Relaxed crystal structures

Li2FeBO4 (C2221), relaxed in HSE06:
{"group": "C222_1", "cell": {"a": 6.901, "b": 7.153, "c": 6.075}, "sites": [["Li", "4a", 0.1718, 0, 0], ["Li", "4b", 0, 0.3041, 0.25], ["Fe", "4b", 0, 0.6833, 0.25], ["B", "4a", 0.8194, 0, 0], ["O", "8c", 0.0518, 0.1668, 0.5078], ["O", "8c", 0.1995, 0.493, 0.7984]]}

Li16Fe8GaB7O32 (C2), relaxed in HSE06:
{"group": "C2", "cell": {"a": 12.221, "b": 13.948, "c": 9.426, "beta": 130.12}, "sites": [["Li", "2a", 0, 0, 0], ["Li", "2a", 0, 0.4873, 0], ["Li", "2b", 0, 0.0739, 0.5], ["Li", "2b", 0, 0.5724, 0.5], ["Li", "4c", 0.025, 0.157, 0.8039], ["Li", "4c", 0.0311, 0.648, 0.8047], ["Li", "4c", 0.214, 0.4121, 0.6832], ["Li", "4c", 0.2274, 0.9053, 0.7043], ["Li", "4c", 0.2457, 0.3175, 0.0016], ["Li", "4c", 0.2488, 0.743, 0.4973], ["Fe", "4c", 0.0308, 0.405, 0.3135], ["Fe", "4c", 0.0372, 0.9119, 0.3313], ["Fe", "4c", 0.2191, 0.1556, 0.1867], ["Fe", "4c", 0.2256, 0.6469, 0.1871], ["Ga", "2a", 0, 0.8144, 0], ["B", "2a", 0, 0.3126, 0], ["B", "2b", 0, 0.2471, 0.5], ["B", "2b", 0, 0.7474, 0.5], ["B", "4c", 0.2456, 0.5678, 0.4914], ["B", "4c", 0.2499, 0.9933, 0.0005], ["O", "4c", 0.0775, 0.3765, 0.1657], ["O", "4c", 0.0834, 0.182, 0.6644], ["O", "4c", 0.0869, 0.6825, 0.6645], ["O", "4c", 0.0944, 0.8987, 0.194], ["O", "4c", 0.0959, 0.3074, 0.4921], ["O", "4c", 0.0974, 0.8076, 0.4947], ["O", "4c", 0.1045, 0.2532, 0.0098], ["O", "4c", 0.1264, 0.7428, 0.0058], ["O", "4c", 0.1392, 0.508, 0.4792], ["O", "4c", 0.1518, 0.0096, 0.5082], ["O", "4c", 0.1521, 0.5477, 0.0101], ["O", "4c", 0.1579, 0.0577, 0.0099], ["O", "4c", 0.1597, 0.9303, 0.8339], ["O", "4c", 0.1645, 0.4295, 0.834], ["O", "4c", 0.1688, 0.634, 0.3288], ["O", "4c", 0.1743, 0.1287, 0.3382]]}

Li16MgFe8B7O32 (P1), relaxed in HSE06:
{"group": "P1", "cell": {"a": 9.304, "b": 9.487, "c": 9.236, "alpha": 115.25, "beta": 97.4, "gamma": 115.49}, "sites": [["Li", "1a", 0.4141, 0, 0.5859], ["Li", "1a", 0.3407, -0.0012, 0.1664], ["Li", "1a", 0.5232, 0.8041, 0.0344], ["Li", "1a", 0.4784, 0.1938, 0.9731], ["Li", "1a", 0.8928, -0.0127, 0.0958], ["Li", "1a", 0.8302, -0.0027, 0.6615], ["Li", "1a", 0.0249, 0.8069, 0.5255], ["Li", "1a", 0.9637, 0.196, 0.4776], ["Li", "1a", 0.9144, 0.5055, 0.5971], ["Li", "1a", 0.8233, 0.4988, 0.1693], ["Li", "1a", 0.0183, 0.3171, 0.0439], ["Li", "1a", 0.9558, 0.6818, 0.9777], ["Li", "1a", 0.4047, 0.4998, 0.0862], ["Li", "1a", 0.3333, 0.5034, 0.68], ["Li", "1a", 0.5196, 0.2957, 0.529], ["Li", "1a", 0.4757, 0.7085, 0.4836], ["Fe", "1a", 0.7123, 0.1858, 0.2214], ["Fe", "1a", 0.296, 0.8187, 0.789], ["Fe", "1a", 0.2137, 0.1866, 0.707], ["Fe", "1a", 0.777, 0.8122, 0.2883], ["Fe", "1a", 0.2123, 0.6871, 0.2191], ["Fe", "1a", 0.7783, 0.3111, 0.7865], ["Fe", "1a", 0.6987, 0.6704, 0.7213], ["Fe", "1a", 0.2793, 0.3312, 0.3044], ["Mg", "1a", 0.0883, 0, 0.9159], ["B", "1a", 0.6585, -0.0011, 0.8411], ["B", "1a", 0.5875, -0.0012, 0.4108], ["B", "1a", 0.154, -0.0036, 0.3377], ["B", "1a", 0.5769, 0.4883, 0.9117], ["B", "1a", 0.154, 0.4993, 0.8443], ["B", "1a", 0.0813, 0.5084, 0.4144], ["B", "1a", 0.6571, 0.4974, 0.3528], ["O", "1a", 0.3003, 0.6643, 0.8618], ["O", "1a", 0.9367, 0.3398, 0.3905], ["O", "1a", 0.6405, 0.3356, 0.2063], ["O", "1a", 0.1121, 0.6717, 0.5705], ["O", "1a", 0.288, 0.9966, 0.9654], ["O", "1a", 0.694, 0.0091, 0.0084], ["O", "1a", 0.5527, 0.0089, 0.2568], ["O", "1a", 0.4982, 0.9907, 0.7859], ["O", "1a", 0.7916, 0.6627, 0.3613], ["O", "1a", 0.4254, 0.3294, 0.8958], ["O", "1a", 0.1394, 0.3378, 0.6977], ["O", "1a", 0.6086, 0.6613, 0.0648], ["O", "1a", 0.7408, 0.9885, 0.4458], ["O", "1a", 0.221, 0.0196, 0.5027], ["O", "1a", 0.0377, 0.0096, 0.7172], ["O", "1a", 0.9912, 0.9881, 0.3059], ["O", "1a", 0.8044, 0.1647, 0.8588], ["O", "1a", 0.4346, 0.8316, 0.3846], ["O", "1a", 0.1417, 0.8355, 0.1957], ["O", "1a", 0.6123, 0.1638, 0.5631], ["O", "1a", 0.7302, 0.4751, 0.9459], ["O", "1a", 0.1973, 0.5061, 0.0098], ["O", "1a", 0.046, 0.521, 0.2618], ["O", "1a", 0.9898, 0.491, 0.8032], ["O", "1a", 0.2945, 0.169, 0.3452], ["O", "1a", 0.8964, 0.8046, 0.904], ["O", "1a", 0.6437, 0.8315, 0.703], ["O", "1a", 0.0991, 0.1992, 0.1211], ["O", "1a", 0.2455, 0.5051, 0.4476], ["O", "1a", 0.7029, 0.504, 0.514], ["O", "1a", 0.5326, 0.4885, 0.7512], ["O", "1a", 0.4895, 0.4904, 0.318]]}

Li16NiFe8B7O32 (C2), relaxed in HSE06:
{"group": "C2", "cell": {"a": 12.217, "b": 13.938, "c": 9.42, "beta": 130.12}, "sites": [["Li", "2a", 0, 0, 0], ["Li", "2a", 0, 0.4886, 0], ["Li", "2b", 0, 0.0746, 0.5], ["Li", "2b", 0, 0.5733, 0.5], ["Li", "4c", 0.025, 0.1578, 0.8039], ["Li", "4c", 0.0302, 0.6493, 0.8041], ["Li", "4c", 0.2147, 0.4122, 0.6845], ["Li", "4c", 0.2271, 0.9063, 0.7034], ["Li", "4c", 0.2455, 0.3193, 0.0016], ["Li", "4c", 0.2487, 0.7438, 0.4972], ["Ni", "2a", 0, 0.8155, 0], ["Fe", "4c", 0.031, 0.406, 0.3139], ["Fe", "4c", 0.0366, 0.9126, 0.33], ["Fe", "4c", 0.2191, 0.1567, 0.1865], ["Fe", "4c", 0.2252, 0.6488, 0.1866], ["B", "2a", 0, 0.3138, 0], ["B", "2b", 0, 0.248, 0.5], ["B", "2b", 0, 0.7484, 0.5], ["B", "4c", 0.246, 0.5686, 0.4921], ["B", "4c", 0.2499, 0.4947, 0.9995], ["O", "4c", 0.0777, 0.3777, 0.1659], ["O", "4c", 0.0834, 0.183, 0.6645], ["O", "4c", 0.0868, 0.6836, 0.6648], ["O", "4c", 0.0927, 0.8995, 0.1928], ["O", "4c", 0.0962, 0.3083, 0.4926], ["O", "4c", 0.0974, 0.8085, 0.4947], ["O", "4c", 0.1043, 0.2544, 0.0092], ["O", "4c", 0.1268, 0.7442, 0.008], ["O", "4c", 0.1399, 0.5087, 0.4806], ["O", "4c", 0.1511, 0.0102, 0.5067], ["O", "4c", 0.1516, 0.5497, 0.0091], ["O", "4c", 0.1576, 0.0587, 0.0096], ["O", "4c", 0.1603, 0.9317, 0.8339], ["O", "4c", 0.1642, 0.4308, 0.8339], ["O", "4c", 0.1692, 0.6345, 0.3294], ["O", "4c", 0.1741, 0.1298, 0.3378]]}

Li16Fe8CrB7O32 (C2), relaxed in HSE06:
{"group": "C2", "cell": {"a": 12.174, "b": 14.018, "c": 9.408, "beta": 130}, "sites": [["Li", "2a", 0, 0, 0], ["Li", "2a", 0, 0.4804, 0], ["Li", "2b", 0, 0.07, 0.5], ["Li", "2b", 0, 0.5685, 0.5], ["Li", "4c", 0.0256, 0.1522, 0.8038], ["Li", "4c", 0.0302, 0.6406, 0.8039], ["Li", "4c", 0.2137, 0.4083, 0.6827], ["Li", "4c", 0.2267, 0.9002, 0.7033], ["Li", "4c", 0.2465, 0.3117, 0.0011], ["Li", "4c", 0.2496, 0.7369, 0.4995], ["Fe", "4c", 0.0309, 0.3998, 0.3137], ["Fe", "4c", 0.0372, 0.908, 0.3297], ["Fe", "4c", 0.2194, 0.1508, 0.1859], ["Fe", "4c", 0.2243, 0.6405, 0.187], ["Cr", "2a", 0, 0.8127, 0], ["B", "2a", 0, 0.3071, 0], ["B", "2b", 0, 0.2422, 0.5], ["B", "2b", 0, 0.7437, 0.5], ["B", "4c", 0.2459, 0.5625, 0.4924], ["B", "4c", 0.2491, 0.4879, 0.9992], ["O", "4c", 0.0779, 0.3705, 0.166], ["O", "4c", 0.0843, 0.1779, 0.6648], ["O", "4c", 0.0867, 0.6788, 0.6644], ["O", "4c", 0.0912, 0.9007, 0.1872], ["O", "4c", 0.0965, 0.3026, 0.4923], ["O", "4c", 0.0972, 0.8035, 0.4932], ["O", "4c", 0.1045, 0.248, 0.0089], ["O", "4c", 0.1217, 0.7342, 0.0056], ["O", "4c", 0.1389, 0.5025, 0.4799], ["O", "4c", 0.1501, 0.5411, 0.0093], ["O", "4c", 0.1516, 0.0047, 0.5081], ["O", "4c", 0.1596, 0.0535, 0.0097], ["O", "4c", 0.1602, 0.9248, 0.8349], ["O", "4c", 0.1649, 0.4239, 0.8341], ["O", "4c", 0.1691, 0.6285, 0.3315], ["O", "4c", 0.1735, 0.1229, 0.3364]]}

Li16Fe8CrB7O32 (P1), relaxed in r2SCAN+U:
{"group": "P1", "cell": {"a": 9.299, "b": 9.474, "c": 9.23, "alpha": 114.91, "beta": 97.48, "gamma": 115.54}, "sites": [["Li", "1a", 0.4141, 0, 0.5859], ["Li", "1a", 0.3402, 0.0013, 0.1703], ["Li", "1a", 0.5242, 0.8038, 0.0339], ["Li", "1a", 0.481, 0.1969, 0.9702], ["Li", "1a", 0.9008, -0.0025, 0.1005], ["Li", "1a", 0.8226, -0.0004, 0.6559], ["Li", "1a", 0.0283, 0.7965, 0.5094], ["Li", "1a", 0.9687, 0.1941, 0.4786], ["Li", "1a", 0.9083, 0.4964, 0.5909], ["Li", "1a", 0.8275, 0.4963, 0.1661], ["Li", "1a", 0.0214, 0.3194, 0.0401], ["Li", "1a", 0.961, 0.6833, 0.9775], ["Li", "1a", 0.4074, 0.4966, 0.0862], ["Li", "1a", 0.3247, 0.4943, 0.6729], ["Li", "1a", 0.5204, 0.2962, 0.5287], ["Li", "1a", 0.4716, 0.6995, 0.4777], ["Fe", "1a", 0.7132, 0.1838, 0.2206], ["Fe", "1a", 0.2915, 0.8087, 0.7793], ["Fe", "1a", 0.2183, 0.1861, 0.7039], ["Fe", "1a", 0.7798, 0.8129, 0.2862], ["Fe", "1a", 0.2145, 0.6888, 0.2232], ["Fe", "1a", 0.7803, 0.3156, 0.7863], ["Fe", "1a", 0.6957, 0.6686, 0.7141], ["Fe", "1a", 0.2838, 0.3274, 0.303], ["Cr", "1a", 0.083, 0.0002, 0.9021], ["B", "1a", 0.6596, 0.0003, 0.8429], ["B", "1a", 0.5882, -0.0017, 0.4104], ["B", "1a", 0.1589, -0.0059, 0.341], ["B", "1a", 0.5814, 0.4916, 0.9137], ["B", "1a", 0.1528, 0.4986, 0.8454], ["B", "1a", 0.0855, 0.503, 0.4172], ["B", "1a", 0.6542, 0.497, 0.3441], ["O", "1a", 0.3023, 0.6662, 0.8631], ["O", "1a", 0.9362, 0.3328, 0.3901], ["O", "1a", 0.6376, 0.3304, 0.201], ["O", "1a", 0.1051, 0.665, 0.569], ["O", "1a", 0.2681, 0.9916, 0.9524], ["O", "1a", 0.6988, 0.0075, 0.0078], ["O", "1a", 0.5495, 0.0054, 0.254], ["O", "1a", 0.4974, 0.9927, 0.7927], ["O", "1a", 0.7964, 0.6592, 0.3544], ["O", "1a", 0.4376, 0.3352, 0.9], ["O", "1a", 0.1327, 0.3366, 0.7028], ["O", "1a", 0.6129, 0.6669, 0.0626], ["O", "1a", 0.7433, 0.9903, 0.4449], ["O", "1a", 0.2086, -0.0078, 0.496], ["O", "1a", 0.022, -0.0133, 0.7107], ["O", "1a", 0.9952, 0.9903, 0.3045], ["O", "1a", 0.8038, 0.1656, 0.858], ["O", "1a", 0.4381, 0.8335, 0.3894], ["O", "1a", 0.1423, 0.833, 0.1904], ["O", "1a", 0.614, 0.1656, 0.562], ["O", "1a", 0.7405, 0.4863, 0.9485], ["O", "1a", 0.1977, 0.5088, 0.0122], ["O", "1a", 0.0496, 0.5148, 0.2627], ["O", "1a", 0.9918, 0.4988, 0.8052], ["O", "1a", 0.2998, 0.1644, 0.3554], ["O", "1a", 0.9094, 0.8142, 0.8983], ["O", "1a", 0.6435, 0.8334, 0.7009], ["O", "1a", 0.1029, 0.1874, 0.0872], ["O", "1a", 0.2468, 0.5038, 0.4608], ["O", "1a", 0.6979, 0.5028, 0.5082], ["O", "1a", 0.537, 0.4918, 0.7502], ["O", "1a", 0.4921, 0.4941, 0.3042]]}

Li16MnFe8B7O32 (C2), relaxed in HSE06:
{"group": "C2", "cell": {"a": 12.17, "b": 13.998, "c": 9.382, "beta": 129.65}, "sites": [["Li", "2a", 0, 0, 0], ["Li", "2a", 0, 0.4819, 0], ["Li", "2b", 0, 0.0693, 0.5], ["Li", "2b", 0, 0.5703, 0.5], ["Li", "4c", 0.0245, 0.153, 0.8037], ["Li", "4c", 0.0323, 0.6437, 0.8091], ["Li", "4c", 0.2097, 0.408, 0.6808], ["Li", "4c", 0.2259, 0.9011, 0.7037], ["Li", "4c", 0.2447, 0.3132, 0.9971], ["Li", "4c", 0.2494, 0.7379, 0.4995], ["Mn", "2a", 0, 0.814, 0], ["Fe", "4c", 0.0312, 0.4007, 0.3139], ["Fe", "4c", 0.04, 0.9089, 0.3286], ["Fe", "4c", 0.22, 0.1524, 0.1854], ["Fe", "4c", 0.2282, 0.6402, 0.1932], ["B", "2a", 0, 0.3083, 0], ["B", "2b", 0, 0.2421, 0.5], ["B", "2b", 0, 0.7453, 0.5], ["B", "4c", 0.2445, 0.5633, 0.4929], ["B", "4c", 0.2499, 0.9889, 0.9998], ["O", "4c", 0.0784, 0.3718, 0.1658], ["O", "4c", 0.0822, 0.1772, 0.6631], ["O", "4c", 0.0865, 0.6807, 0.665], ["O", "4c", 0.0959, 0.3028, 0.4914], ["O", "4c", 0.0969, 0.8051, 0.4923], ["O", "4c", 0.0988, 0.9004, 0.1903], ["O", "4c", 0.1041, 0.2491, 0.0079], ["O", "4c", 0.1305, 0.7368, 0.0211], ["O", "4c", 0.1381, 0.5032, 0.481], ["O", "4c", 0.1529, 0.0054, 0.5082], ["O", "4c", 0.1527, 0.5422, 0.0136], ["O", "4c", 0.1574, 0.9252, 0.835], ["O", "4c", 0.1592, 0.0545, 0.0098], ["O", "4c", 0.1636, 0.4256, 0.8346], ["O", "4c", 0.1678, 0.6293, 0.3324], ["O", "4c", 0.1744, 0.1238, 0.3363]]}

Li16Fe8B7CO32 (C2), relaxed in HSE06:
{"group": "C2", "cell": {"a": 12.115, "b": 13.809, "c": 9.391, "beta": 130.13}, "sites": [["Li", "2a", 0, 0, 0], ["Li", "2a", 0, 0.4999, 0], ["Li", "2b", 0, 0.0755, 0.5], ["Li", "2b", 0, 0.5773, 0.5], ["Li", "4c", 0.0273, 0.1623, 0.8044], ["Li", "4c", 0.0267, 0.6633, 0.8055], ["Li", "4c", 0.2223, 0.9139, 0.6935], ["Li", "4c", 0.2247, 0.4148, 0.6999], ["Li", "4c", 0.2453, 0.7454, 0.4997], ["Li", "4c", 0.2473, 0.8276, 0.9962], ["Fe", "4c", 0.0311, 0.4138, 0.3137], ["Fe", "4c", 0.0319, 0.9123, 0.3143], ["Fe", "4c", 0.2126, 0.6654, 0.1822], ["Fe", "4c", 0.2171, 0.1626, 0.1816], ["B", "2a", 0, 0.3217, 0], ["B", "2a", 0, 0.8239, 0], ["B", "2b", 0, 0.7531, 0.5], ["B", "4c", 0.2491, 0.0714, 0.4981], ["B", "4c", 0.2486, 0.5043, 0.0015], ["C", "2b", 0, 0.2539, 0.5], ["O", "4c", 0.0793, 0.3858, 0.1674], ["O", "4c", 0.0798, 0.1949, 0.6566], ["O", "4c", 0.0809, 0.889, 0.1668], ["O", "4c", 0.087, 0.6886, 0.666], ["O", "4c", 0.0932, 0.3118, 0.4964], ["O", "4c", 0.0973, 0.8131, 0.4924], ["O", "4c", 0.1021, 0.7655, 0.0011], ["O", "4c", 0.1043, 0.2623, 0.0063], ["O", "4c", 0.1433, 0.0123, 0.49], ["O", "4c", 0.1469, 0.5091, 0.4955], ["O", "4c", 0.1495, 0.5627, 0.0035], ["O", "4c", 0.1529, 0.0637, 0.0049], ["O", "4c", 0.1635, 0.4383, 0.8347], ["O", "4c", 0.1636, 0.9397, 0.8321], ["O", "4c", 0.1696, 0.1351, 0.3296], ["O", "4c", 0.1714, 0.6354, 0.3393]]}

Li16CuFe8B7O32 (C2), relaxed in HSE06:
{"group": "C2", "cell": {"a": 12.293, "b": 13.882, "c": 9.419, "beta": 130.32}, "sites": [["Li", "2a", 0, 0, 0], ["Li", "2a", 0, 0.4938, 0], ["Li", "2b", 0, 0.0765, 0.5], ["Li", "2b", 0, 0.5757, 0.5], ["Li", "4c", 0.0245, 0.1611, 0.8039], ["Li", "4c", 0.0309, 0.6537, 0.8034], ["Li", "4c", 0.2165, 0.4133, 0.689], ["Li", "4c", 0.2269, 0.9101, 0.7016], ["Li", "4c", 0.2412, 0.3245, 0.0015], ["Li", "4c", 0.2485, 0.7474, 0.4965], ["Cu", "2a", 0, 0.8103, 0], ["Fe", "4c", 0.032, 0.4096, 0.3153], ["Fe", "4c", 0.0346, 0.9153, 0.3267], ["Fe", "4c", 0.2189, 0.1602, 0.1864], ["Fe", "4c", 0.2268, 0.654, 0.1867], ["B", "2a", 0, 0.3179, 0], ["B", "2b", 0, 0.2506, 0.5], ["B", "2b", 0, 0.7512, 0.5], ["B", "4c", 0.2465, 0.5721, 0.4929], ["B", "4c", 0.2492, 0.499, 0.9991], ["O", "4c", 0.078, 0.3821, 0.1665], ["O", "4c", 0.0819, 0.1852, 0.6641], ["O", "4c", 0.0875, 0.6862, 0.6647], ["O", "4c", 0.0912, 0.8993, 0.1909], ["O", "4c", 0.0964, 0.3112, 0.494], ["O", "4c", 0.0962, 0.8117, 0.4933], ["O", "4c", 0.1036, 0.2583, 0.0093], ["O", "4c", 0.1376, 0.7512, 0.0109], ["O", "4c", 0.1416, 0.5121, 0.4828], ["O", "4c", 0.1505, 0.0129, 0.5036], ["O", "4c", 0.1517, 0.5548, 0.0085], ["O", "4c", 0.1574, 0.0616, 0.0097], ["O", "4c", 0.1612, 0.9361, 0.8329], ["O", "4c", 0.1622, 0.4352, 0.8328], ["O", "4c", 0.1692, 0.6376, 0.3278], ["O", "4c", 0.1739, 0.1341, 0.3377]]}

Li16BeFe8B7O32 (C2), relaxed in HSE06:
{"group": "C2", "cell": {"a": 12.186, "b": 13.807, "c": 9.402, "beta": 130.24}, "sites": [["Li", "2a", 0, 0, 0], ["Li", "2a", 0, 0.4963, 0], ["Li", "2b", 0, 0.0768, 0.5], ["Li", "2b", 0, 0.5771, 0.5], ["Li", "4c", 0.0262, 0.1619, 0.8042], ["Li", "4c", 0.0293, 0.6618, 0.8079], ["Li", "4c", 0.2204, 0.4129, 0.6915], ["Li", "4c", 0.2255, 0.9107, 0.7003], ["Li", "4c", 0.2485, 0.2472, 0.5018], ["Li", "4c", 0.2492, 0.8232, 0.0013], ["Be", "2a", 0, 0.819, 0], ["Fe", "4c", 0.031, 0.4109, 0.3148], ["Fe", "4c", 0.036, 0.9136, 0.3208], ["Fe", "4c", 0.2179, 0.1618, 0.1845], ["Fe", "4c", 0.2189, 0.6598, 0.183], ["B", "2a", 0, 0.3204, 0], ["B", "2b", 0, 0.2509, 0.5], ["B", "2b", 0, 0.7528, 0.5], ["B", "4c", 0.2451, 0.5717, 0.4965], ["B", "4c", 0.2496, 0.0007, 0.0012], ["O", "4c", 0.0786, 0.3845, 0.1667], ["O", "4c", 0.0835, 0.8984, 0.1814], ["O", "4c", 0.085, 0.1859, 0.6651], ["O", "4c", 0.087, 0.6891, 0.6659], ["O", "4c", 0.0961, 0.8145, 0.4932], ["O", "4c", 0.0967, 0.3116, 0.4926], ["O", "4c", 0.1044, 0.2606, 0.008], ["O", "4c", 0.1159, 0.7576, 0.0112], ["O", "4c", 0.1403, 0.5124, 0.4878], ["O", "4c", 0.1516, 0.0091, 0.4975], ["O", "4c", 0.1547, 0.0628, 0.0081], ["O", "4c", 0.1545, 0.5566, 0.0112], ["O", "4c", 0.1576, 0.9355, 0.8314], ["O", "4c", 0.1647, 0.436, 0.8345], ["O", "4c", 0.1698, 0.6359, 0.3321], ["O", "4c", 0.1727, 0.1348, 0.3353]]}

Li16Fe8AlB7O32 (C2), relaxed in HSE06:
{"group": "C2", "cell": {"a": 12.204, "b": 13.923, "c": 9.417, "beta": 130.16}, "sites": [["Li", "2a", 0, 0, 0], ["Li", "2a", 0, 0.4892, 0], ["Li", "2b", 0, 0.0743, 0.5], ["Li", "2b", 0, 0.573, 0.5], ["Li", "4c", 0.0253, 0.1579, 0.804], ["Li", "4c", 0.0306, 0.6508, 0.8052], ["Li", "4c", 0.2163, 0.4121, 0.6855], ["Li", "4c", 0.2267, 0.9064, 0.7029], ["Li", "4c", 0.247, 0.3187, 0.0014], ["Li", "4c", 0.249, 0.7439, 0.4975], ["Fe", "4c", 0.031, 0.4062, 0.314], ["Fe", "4c", 0.0367, 0.9119, 0.3289], ["Fe", "4c", 0.2187, 0.1567, 0.1862], ["Fe", "4c", 0.224, 0.6497, 0.186], ["Al", "2a", 0, 0.816, 0], ["B", "2a", 0, 0.3143, 0], ["B", "2b", 0, 0.2481, 0.5], ["B", "2b", 0, 0.7483, 0.5], ["B", "4c", 0.2463, 0.5685, 0.4927], ["B", "4c", 0.2499, 0.9949, 0.0005], ["O", "4c", 0.0777, 0.3783, 0.1659], ["O", "4c", 0.0841, 0.1831, 0.6649], ["O", "4c", 0.0869, 0.6835, 0.665], ["O", "4c", 0.0908, 0.8951, 0.1882], ["O", "4c", 0.0962, 0.3083, 0.4923], ["O", "4c", 0.0975, 0.8085, 0.4948], ["O", "4c", 0.1045, 0.2548, 0.0094], ["O", "4c", 0.1216, 0.7466, 0.0069], ["O", "4c", 0.1404, 0.5086, 0.4817], ["O", "4c", 0.1508, 0.0099, 0.5056], ["O", "4c", 0.1521, 0.5503, 0.0091], ["O", "4c", 0.1568, 0.0585, 0.0094], ["O", "4c", 0.1602, 0.9318, 0.8336], ["O", "4c", 0.1645, 0.4309, 0.8339], ["O", "4c", 0.1691, 0.6343, 0.3295], ["O", "4c", 0.1736, 0.13, 0.3373]]}
